Relaxed structures: Pm-3m LaZn(100) on Pa-3 CuS2(100)

5 cells of LaZn(100) on 2 of CuS2(100), with [02-1] along [011]; the film is strained by −2.5% and −2.5% in the plane and +3.4% along its normal. The learned potential PET-MAD placed the film on the substrate, for up to three pairs of terminations. DFT then relaxed up to 6 Å on each side of the interface, with the rest of the substrate held and the rest of the film rigid, and the same atoms of each slab alone.

The interface (16 Cu, 20 La, 32 S and 20 Zn atoms), relaxed in r2SCAN+rVV10:
88
Lattice="5.7607 5.7607 0 -5.7607 5.7607 0 0 0 40.32" pbc="T T F"
S -0.616 0.732 7.346
S -2.267 3.613 7.348
S 3.494 3.613 7.348
S -0.616 6.493 7.346
Cu -0.111 2.946 8.14
Cu -2.778 5.828 8.141
Cu 2.983 5.828 8.141
Cu -0.111 8.707 8.14
S 2.281 2.369 8.413
S -5.165 5.249 8.414
S 0.596 5.249 8.414
S 2.281 8.13 8.413
S -0.605 2.273 10.321
S -2.277 5.155 10.321
S 3.484 5.155 10.321
S -0.605 8.034 10.321
Cu 2.852 2.876 10.822
Cu -5.736 5.757 10.822
Cu 0.025 5.757 10.822
Cu 2.853 8.636 10.822
S 0.588 3.47 11.445
S -3.468 6.351 11.446
S 2.293 6.351 11.446
S 0.588 9.23 11.445
S -2.254 3.466 13.286
S -2.276 9.234 13.311
S -0.597 0.599 13.365
S -0.649 6.363 13.476
Cu 0.026 8.629 13.65
Cu 0.054 2.882 13.66
Cu -2.926 5.745 13.659
Cu 2.852 5.719 13.678
S 2.254 7.927 14.297
S -3.51 7.973 14.384
S 0.652 10.854 14.415
S 0.567 5.08 14.551
Cu 2.954 8.477 16.308
Cu -2.858 8.278 16.53
Cu 0.01 11.348 16.541
S 3.692 4.678 16.622
Cu -0.198 5.262 16.689
S -0.917 1.94 17.321
S -2.392 4.688 17.358
S -0.715 7.348 17.399
S 0.861 8.724 17.391
S -3.769 6.301 17.519
S 0.668 3.374 17.635
S 2.684 5.696 18.268
La -1.078 9.646 19.272
La 2.771 8.244 19.447
La 0.539 1.417 19.911
La -1.895 6.017 19.882
La 1.072 4.733 20.248
Zn -4.32 4.537 21.582
Zn 0.292 7.549 21.564
Zn -2.917 8.378 21.631
Zn -1.187 3.507 21.808
Zn 3.759 6.036 21.817
La 0.385 1.387 23.564
La 1.337 4.855 23.552
La -2.052 5.993 23.582
La -0.885 9.485 23.624
La 2.503 8.213 23.707
Zn -0.894 3.682 25.523
Zn -4.351 4.834 25.523
Zn 3.715 5.986 25.523
Zn 0.258 7.139 25.523
Zn -3.198 8.291 25.523
La 0.258 1.378 27.455
La 1.41 4.834 27.455
La -2.046 5.986 27.455
La 2.562 8.291 27.455
La -0.894 9.443 27.455
Zn -0.888 3.683 29.382
Zn -4.344 4.835 29.382
Zn 3.721 5.987 29.382
Zn 0.265 7.139 29.382
Zn -3.192 8.291 29.382
La 0.261 1.37 31.295
La 1.413 4.826 31.295
La -2.043 5.978 31.295
La 2.566 8.283 31.295
La -0.891 9.435 31.295
Zn -0.887 3.675 33.051
Zn -4.344 4.827 33.051
Zn 3.721 5.979 33.051
Zn 0.265 7.131 33.051
Zn -3.192 8.284 33.051

The strained slab of Pm-3m LaZn(100) alone (20 La and 20 Zn atoms), relaxed in r2SCAN+rVV10:
40
Lattice="5.7607 5.7607 0 -5.7607 5.7607 0 0 0 26.88" pbc="T T F"
La 0.324 1.437 6.973
La 1.469 4.893 6.98
La -1.98 6.043 6.97
La 2.621 8.345 6.964
La -0.833 9.507 6.97
Zn -0.841 3.735 8.655
Zn -4.284 4.889 8.652
Zn 3.777 6.05 8.655
Zn 0.319 7.205 8.655
Zn -3.131 8.346 8.652
La 0.323 1.436 10.591
La 1.471 4.892 10.589
La -1.982 6.046 10.593
La 2.623 8.349 10.595
La -0.833 9.505 10.593
Zn -0.832 3.742 12.478
Zn -4.289 4.894 12.478
Zn 3.776 6.046 12.478
Zn 0.32 7.199 12.478
Zn -3.136 8.351 12.478
La 0.32 1.438 14.41
La 1.472 4.894 14.41
La -1.984 6.047 14.41
La 2.624 8.351 14.41
La -0.832 9.503 14.41
Zn -0.826 3.743 16.337
Zn -4.282 4.895 16.337
Zn 3.783 6.047 16.337
Zn 0.326 7.199 16.337
Zn -3.13 8.351 16.337
La 0.323 1.43 18.25
La 1.475 4.886 18.25
La -1.981 6.038 18.25
La 2.627 8.343 18.25
La -0.829 9.495 18.25
Zn -0.825 3.735 20.006
Zn -4.282 4.887 20.006
Zn 3.783 6.039 20.006
Zn 0.327 7.192 20.006
Zn -3.13 8.344 20.006
